Relaxed structures: Pm-3m YPd3(100) on Pm-3m VRh3(100)

4 cells of YPd3(100) on 5 of VRh3(100), with [001] along [012]; the film is strained by +3.2% and +3.2% in the plane and −3.4% along its normal. The learned potential PET-MAD placed the film on the substrate, for up to three pairs of terminations. DFT then relaxed up to 6 Å on each side of the interface, with the rest of the substrate held and the rest of the film rigid, and the same atoms of each slab alone.

The interface (36 Pd, 60 Rh, 20 V and 12 Y atoms), relaxed in r2SCAN+rVV10:
128
Lattice="3.7693 7.5386 0 -7.5386 3.7693 0 0 0 38.4" pbc="T T F"
Rh -3.769 1.886 6.74
Rh 0.001 1.886 6.74
Rh -5.652 3.769 6.74
Rh -1.882 3.769 6.74
Rh -3.769 5.655 6.74
Rh 0.001 5.655 6.74
Rh -5.652 7.538 6.74
Rh -1.882 7.538 6.74
Rh 1.887 7.538 6.74
Rh -3.769 9.425 6.74
V -7.535 3.771 8.428
V -3.766 3.771 8.428
V 0.004 3.771 8.428
V -3.766 7.54 8.428
V 0.004 7.54 8.428
Rh -1.888 1.884 8.515
Rh -5.657 5.654 8.515
Rh -1.888 5.654 8.515
Rh 1.881 5.654 8.515
Rh -1.888 9.423 8.515
Rh -3.77 1.884 10.398
Rh -0.001 1.884 10.398
Rh -5.656 3.769 10.398
Rh -1.887 3.769 10.398
Rh 1.882 3.769 10.398
Rh -3.77 5.654 10.398
Rh -0.001 5.654 10.398
Rh -1.887 7.539 10.398
Rh 1.882 7.539 10.398
Rh -3.77 9.423 10.398
V 0 0 12.238
Rh -1.885 1.885 12.238
V -3.769 3.769 12.238
V 0 3.769 12.238
Rh -5.654 5.654 12.238
Rh -1.885 5.654 12.238
Rh 1.885 5.654 12.238
V -3.769 7.539 12.238
V 0 7.539 12.238
Rh -1.885 9.423 12.238
Rh -3.769 1.885 14.123
Rh 0 1.885 14.123
Rh -5.654 3.769 14.123
Rh -1.885 3.769 14.123
Rh 1.885 3.769 14.123
Rh -3.769 5.654 14.123
Rh 0 5.654 14.123
Rh -1.885 7.539 14.123
Rh 1.885 7.539 14.123
Rh -3.769 9.423 14.123
Rh -1.884 1.888 15.996
V -3.771 3.758 15.964
V 0.003 3.779 15.964
Rh -5.654 5.654 15.99
Rh -1.886 5.65 15.996
Rh 1.888 5.653 15.996
V -3.758 7.536 15.964
V 0.001 7.538 15.973
V 3.759 7.54 15.964
Rh -1.888 9.424 15.996
Rh -3.769 1.885 17.872
Rh 0.009 1.888 17.898
Rh -5.657 3.777 17.896
Rh -1.884 3.769 17.907
Rh -3.777 5.65 17.897
Rh 0.001 5.653 17.872
Rh -5.65 7.53 17.898
Rh -1.885 7.539 17.871
Rh 1.886 7.538 17.873
Rh -3.769 9.422 17.907
V -3.769 3.749 19.634
V 0.001 3.785 19.633
V -3.749 7.536 19.633
V 3.753 7.535 19.634
Rh -1.878 1.888 19.759
Rh -5.653 5.652 19.82
Rh -1.888 5.655 19.757
Rh 1.885 5.651 19.758
Rh -1.888 9.43 19.758
V 0.002 7.535 19.867
Pd -3.762 2.056 21.617
Pd -0.008 5.476 21.619
Pd -2.057 7.547 21.618
Pd 2.061 7.531 21.617
Pd -0.075 2.353 21.721
Pd -6.123 3.69 21.722
Pd -3.687 5.183 21.718
Pd -5.183 7.616 21.717
Y -1.881 3.762 23.55
Y -3.763 9.417 23.55
Y -5.647 5.651 23.844
Y 0.007 7.535 23.784
Pd 0.96 4.685 23.949
Pd -2.84 6.579 23.95
Pd -0.912 0.948 23.95
Pd -4.717 2.844 23.951
Pd -2.81 1.896 25.732
Pd -0.945 5.63 25.732
Pd 1.909 6.581 25.732
Pd -1.896 8.486 25.732
Pd -0.023 2.845 25.756
Pd -6.612 3.734 25.757
Pd -3.733 4.684 25.756
Pd -4.681 7.563 25.756
Pd -0.933 0.937 27.707
Pd -4.703 2.822 27.707
Y -1.88 3.763 27.695
Pd 0.951 4.707 27.707
Y -5.649 5.648 27.695
Pd -2.818 6.591 27.707
Y 0.005 7.533 27.695
Y -3.765 9.417 27.695
Pd -2.817 1.88 29.702
Pd 0.007 2.823 29.701
Pd -6.586 3.765 29.702
Pd -3.762 4.708 29.701
Pd -0.932 5.649 29.702
Pd 1.892 6.593 29.701
Pd -4.701 7.534 29.702
Pd -1.878 8.477 29.701
Pd -0.934 0.938 31.464
Pd -4.703 2.822 31.464
Pd 0.951 4.707 31.464
Pd -2.818 6.592 31.464
Y -1.876 3.769 31.695
Y -5.645 5.654 31.695
Y 0.009 7.538 31.695
Y -3.761 9.423 31.695

The strained slab of Pm-3m YPd3(100) alone (36 Pd and 12 Y atoms), relaxed in r2SCAN+rVV10:
48
Lattice="3.7693 7.5386 0 -7.5386 3.7693 0 0 0 23.04" pbc="T T F"
Pd -2.817 1.877 6.629
Pd 0.011 2.819 6.629
Pd -6.586 3.761 6.629
Pd -3.758 4.704 6.629
Pd -0.932 5.646 6.629
Pd 1.896 6.588 6.629
Pd -4.701 7.53 6.629
Pd -1.874 8.473 6.629
Pd -0.931 0.933 8.527
Pd -4.7 2.817 8.527
Y -1.873 3.759 8.478
Pd 0.954 4.702 8.527
Y -5.642 5.644 8.478
Pd -2.816 6.587 8.527
Y 0.012 7.529 8.478
Y -3.758 9.413 8.478
Pd -2.815 1.874 10.484
Pd 0.011 2.817 10.483
Pd -6.584 3.758 10.484
Pd -3.758 4.702 10.483
Pd -0.93 5.643 10.484
Pd 1.896 6.587 10.483
Pd -4.7 7.528 10.484
Pd -1.873 8.471 10.483
Pd -0.927 0.931 12.423
Pd -4.697 2.815 12.423
Y -1.874 3.757 12.412
Pd 0.957 4.7 12.423
Y -5.643 5.641 12.412
Pd -2.812 6.585 12.423
Y 0.01 7.526 12.412
Y -3.759 9.411 12.412
Pd -2.811 1.874 14.418
Pd 0.013 2.817 14.417
Pd -6.58 3.758 14.418
Pd -3.756 4.701 14.417
Pd -0.926 5.643 14.418
Pd 1.898 6.586 14.417
Pd -4.695 7.528 14.418
Pd -1.872 8.471 14.417
Pd -0.928 0.931 16.18
Pd -4.697 2.816 16.18
Pd 0.957 4.701 16.18
Pd -2.812 6.585 16.18
Y -1.87 3.762 16.411
Y -5.639 5.647 16.411
Y 0.015 7.532 16.411
Y -3.755 9.416 16.411

The interface (36 Pd, 60 Rh, 20 V and 12 Y atoms), relaxed in r2SCAN+rVV10:
128
Lattice="3.7693 7.5386 0 -7.5386 3.7693 0 0 0 38.4" pbc="T T F"
Rh -1.892 1.884 6.668
Rh -5.661 5.654 6.668
Rh -1.892 5.654 6.668
Rh 1.877 5.654 6.668
Rh -1.892 9.423 6.668
V -7.531 3.767 6.874
V -3.762 3.767 6.874
V 0.008 3.767 6.874
V -3.762 7.536 6.874
V 0.008 7.536 6.874
Rh -0.001 1.882 8.56
Rh -5.656 3.768 8.561
Rh -1.887 3.768 8.561
Rh 1.883 3.768 8.561
Rh -3.771 5.651 8.56
Rh -0.001 5.651 8.56
Rh -1.887 7.537 8.561
Rh 1.883 7.537 8.561
Rh -3.771 9.42 8.56
Rh -0.001 9.42 8.56
Rh -1.886 1.884 10.461
V -7.538 3.769 10.535
V -3.768 3.769 10.535
V 0.001 3.769 10.535
Rh -5.656 5.653 10.461
Rh -1.886 5.653 10.461
Rh 1.883 5.653 10.461
V -3.768 7.538 10.535
V 0.001 7.538 10.535
Rh -1.886 9.422 10.461
Rh -3.769 1.885 12.34
Rh 0 1.885 12.34
Rh -5.654 3.769 12.34
Rh -1.885 3.769 12.34
Rh 1.885 3.769 12.34
Rh -3.769 5.654 12.34
Rh 0 5.654 12.34
Rh -1.885 7.539 12.34
Rh 1.885 7.539 12.34
Rh -3.769 9.423 12.34
V 0 0 14.225
Rh -1.885 1.885 14.225
V -3.769 3.769 14.225
V 0 3.769 14.225
Rh -5.654 5.654 14.225
Rh -1.885 5.654 14.225
Rh 1.885 5.654 14.225
V -3.769 7.539 14.225
V 0 7.539 14.225
Rh -1.885 9.423 14.225
Rh 0 1.882 16.077
Rh -5.654 3.767 16.072
Rh -1.888 3.769 16.077
Rh -3.769 5.654 16.067
Rh 0 5.656 16.077
Rh -5.651 7.538 16.077
Rh -1.885 7.54 16.072
Rh 1.885 7.538 16.067
Rh -3.768 9.423 16.072
Rh -0.002 9.423 16.072
Rh -1.889 1.869 17.948
Rh -5.639 5.65 17.948
Rh -1.901 5.658 17.948
Rh 1.888 5.669 17.948
Rh -1.885 9.422 17.966
V -0.009 0.006 18.051
V -3.762 3.778 18.051
V 0.001 3.769 18.065
V -3.776 7.528 18.051
V 0.01 7.531 18.051
Rh -0.001 1.881 19.755
Rh -5.65 3.767 19.762
Rh -1.888 3.77 19.755
Rh -3.77 5.653 19.82
Rh 0.001 5.657 19.755
Rh -5.651 7.536 19.755
Rh -1.889 7.539 19.763
Rh 1.885 7.538 19.82
Rh -3.768 9.426 19.762
Rh -0.001 9.418 19.761
Pd -1.767 1.962 21.759
Pd -3.912 3.67 21.802
Pd -1.806 5.541 21.758
Pd 1.767 5.573 21.761
Pd -5.734 5.766 21.76
Pd -3.629 7.633 21.801
Pd -0.097 7.686 21.805
Pd -3.674 11.162 21.801
Y -0.002 3.763 23.456
Y -1.888 9.416 23.511
Y -3.77 5.646 23.915
Y 1.884 7.53 23.916
Pd -2.813 2.811 24.064
Pd -6.592 4.72 24.064
Pd -0.945 6.57 24.064
Pd -4.731 8.475 24.064
Pd -0.917 1.914 25.83
Pd -4.729 3.721 25.832
Pd -1.847 4.676 25.829
Pd 0.915 5.604 25.831
Pd -5.694 6.613 25.831
Pd -2.811 7.567 25.831
Pd -0.04 8.488 25.832
Pd -3.732 10.34 25.831
Pd -2.826 2.817 27.784
Y -0.004 3.759 27.773
Pd -6.595 4.702 27.784
Y -3.773 5.644 27.773
Pd -0.942 6.587 27.784
Y 1.881 7.528 27.773
Pd -4.711 8.471 27.784
Y -1.888 9.413 27.773
Pd -0.94 1.876 29.779
Pd -4.709 3.76 29.779
Pd -1.886 4.704 29.779
Pd 0.945 5.645 29.779
Pd -5.655 6.588 29.779
Pd -2.825 7.53 29.779
Pd -0.001 8.473 29.779
Pd -3.77 10.358 29.779
Pd -2.826 2.818 31.542
Pd -6.596 4.703 31.542
Pd -0.942 6.587 31.542
Pd -4.711 8.472 31.542
Y 0 3.765 31.772
Y -3.769 5.649 31.772
Y 1.885 7.534 31.772
Y -1.884 9.418 31.772

The interface (36 Pd, 60 Rh, 20 V and 12 Y atoms), relaxed in r2SCAN+rVV10:
128
Lattice="3.7693 7.5386 0 -7.5386 3.7693 0 0 0 38.4" pbc="T T F"
Rh -3.769 1.886 6.645
Rh 0.001 1.886 6.645
Rh -5.652 3.769 6.645
Rh -1.882 3.769 6.645
Rh -3.769 5.655 6.645
Rh 0.001 5.655 6.645
Rh -5.652 7.538 6.645
Rh -1.882 7.538 6.645
Rh 1.887 7.538 6.645
Rh -3.769 9.425 6.645
V -7.535 3.771 8.333
V -3.766 3.771 8.333
V 0.004 3.771 8.333
V -3.766 7.54 8.333
V 0.004 7.54 8.333
Rh -1.888 1.884 8.42
Rh -5.657 5.654 8.42
Rh -1.888 5.654 8.42
Rh 1.881 5.654 8.42
Rh -1.888 9.423 8.42
Rh -3.77 1.884 10.303
Rh -0.001 1.884 10.303
Rh -5.656 3.769 10.302
Rh -1.887 3.769 10.302
Rh 1.882 3.769 10.302
Rh -3.77 5.654 10.303
Rh -0.001 5.654 10.303
Rh -1.887 7.539 10.302
Rh 1.882 7.539 10.302
Rh -3.77 9.423 10.303
V 0 0 12.143
Rh -1.885 1.885 12.143
V -3.769 3.769 12.143
V 0 3.769 12.143
Rh -5.654 5.654 12.143
Rh -1.885 5.654 12.143
Rh 1.885 5.654 12.143
V -3.769 7.539 12.143
V 0 7.539 12.143
Rh -1.885 9.423 12.143
Rh -3.769 1.885 14.027
Rh 0 1.885 14.027
Rh -5.654 3.769 14.027
Rh -1.885 3.769 14.027
Rh 1.885 3.769 14.027
Rh -3.769 5.654 14.027
Rh 0 5.654 14.027
Rh -1.885 7.539 14.027
Rh 1.885 7.539 14.027
Rh -3.769 9.423 14.027
V 0 3.769 15.842
V -0.007 7.548 15.839
V -3.761 11.298 15.84
Rh -1.892 1.89 15.901
V -3.764 3.777 15.858
Rh 1.892 5.648 15.901
Rh -5.645 5.656 15.911
Rh -1.893 5.651 15.91
V -3.773 7.532 15.858
Rh -1.885 9.423 15.896
Rh -0.012 1.904 17.803
Rh -5.653 3.753 17.818
Rh -1.891 3.775 17.829
Rh 0.012 5.632 17.802
Rh -5.647 7.532 17.828
Rh 1.886 7.538 17.815
Rh -1.885 7.553 17.815
Rh -3.748 9.429 17.805
Rh -0.02 9.417 17.805
Rh -3.768 5.653 17.869
V -0.035 0.125 19.457
V 0.033 7.415 19.451
V -3.805 3.702 19.552
V 0.003 3.77 19.557
V -3.732 7.604 19.553
Rh -1.982 1.913 19.694
Rh -5.687 5.629 19.683
Rh 1.983 5.624 19.693
Rh -1.849 5.677 19.685
Rh -1.882 9.418 19.801
Pd -0.628 1.759 21.921
Pd -4.867 3.832 21.885
Pd 0.633 5.751 21.923
Pd -2.668 7.455 21.887
Y -1.949 4.511 22.083
Y -5.585 6.773 22.085
Y 0.076 8.683 22.057
Y -3.839 10.139 22.055
Pd -3.766 5.641 23.918
Pd 1.888 7.526 23.925
Pd -2.829 2.805 24.03
Pd 0.002 3.756 23.976
Pd -6.564 4.68 23.966
Pd -0.968 6.603 23.965
Pd -4.702 8.478 24.029
Pd -1.881 9.411 23.96
Pd -0.944 1.867 25.937
Pd -4.697 3.756 25.948
Pd 0.951 5.645 25.937
Pd -2.834 7.526 25.948
Y -1.88 4.73 25.956
Y -5.652 6.553 25.956
Y -0.007 8.442 25.956
Y -3.755 10.379 25.956
Pd -2.823 2.814 27.871
Pd 0.003 3.756 27.872
Pd -6.593 4.699 27.871
Pd -3.766 5.641 27.872
Pd -0.939 6.584 27.871
Pd 1.888 7.525 27.872
Pd -4.708 8.468 27.871
Pd -1.881 9.41 27.872
Pd -0.939 1.873 29.828
Pd -4.708 3.757 29.828
Pd 0.946 5.642 29.828
Pd -2.823 7.527 29.828
Y -1.879 4.701 29.876
Y -5.648 6.585 29.876
Y 0.006 8.47 29.876
Y -3.763 10.355 29.876
Pd -2.824 2.818 31.726
Pd 0.004 3.759 31.726
Pd -6.593 4.702 31.726
Pd -3.765 5.643 31.726
Pd -0.939 6.587 31.726
Pd 1.889 7.528 31.726
Pd -4.709 8.472 31.726
Pd -1.881 9.412 31.726

The strained slab of Pm-3m YPd3(100) alone (36 Pd and 12 Y atoms), relaxed in r2SCAN+rVV10:
48
Lattice="3.7693 7.5386 0 -7.5386 3.7693 0 0 0 23.04" pbc="T T F"
Y -1.879 4.694 6.713
Y -5.648 6.579 6.713
Y 0.006 8.464 6.713
Y -3.764 10.348 6.713
Pd -0.937 1.866 6.881
Pd -4.706 3.751 6.881
Pd 0.948 5.635 6.881
Pd -2.822 7.52 6.881
Pd -2.822 2.809 8.641
Pd 0.005 3.751 8.641
Pd -6.591 4.693 8.641
Pd -3.764 5.635 8.641
Pd -0.937 6.578 8.641
Pd 1.89 7.52 8.641
Pd -4.706 8.463 8.641
Pd -1.879 9.405 8.641
Pd -0.937 1.866 10.624
Pd -4.706 3.751 10.624
Y -1.879 4.693 10.63
Pd 0.948 5.635 10.624
Y -5.648 6.578 10.63
Pd -2.822 7.52 10.624
Y 0.006 8.462 10.63
Y -3.764 10.347 10.63
Pd -2.822 2.808 12.554
Pd 0.005 3.75 12.555
Pd -6.591 4.693 12.554
Pd -3.764 5.635 12.555
Pd -0.937 6.578 12.554
Pd 1.89 7.519 12.555
Pd -4.706 8.462 12.554
Pd -1.879 9.404 12.555
Pd -0.937 1.867 14.511
Pd -4.706 3.751 14.511
Pd 0.948 5.636 14.511
Pd -2.822 7.521 14.511
Y -1.877 4.695 14.559
Y -5.646 6.579 14.559
Y 0.008 8.464 14.559
Y -3.762 10.349 14.559
Pd -2.822 2.812 16.409
Pd 0.006 3.753 16.409
Pd -6.592 4.697 16.409
Pd -3.764 5.637 16.409
Pd -0.938 6.581 16.409
Pd 1.89 7.522 16.409
Pd -4.707 8.466 16.409
Pd -1.879 9.407 16.409
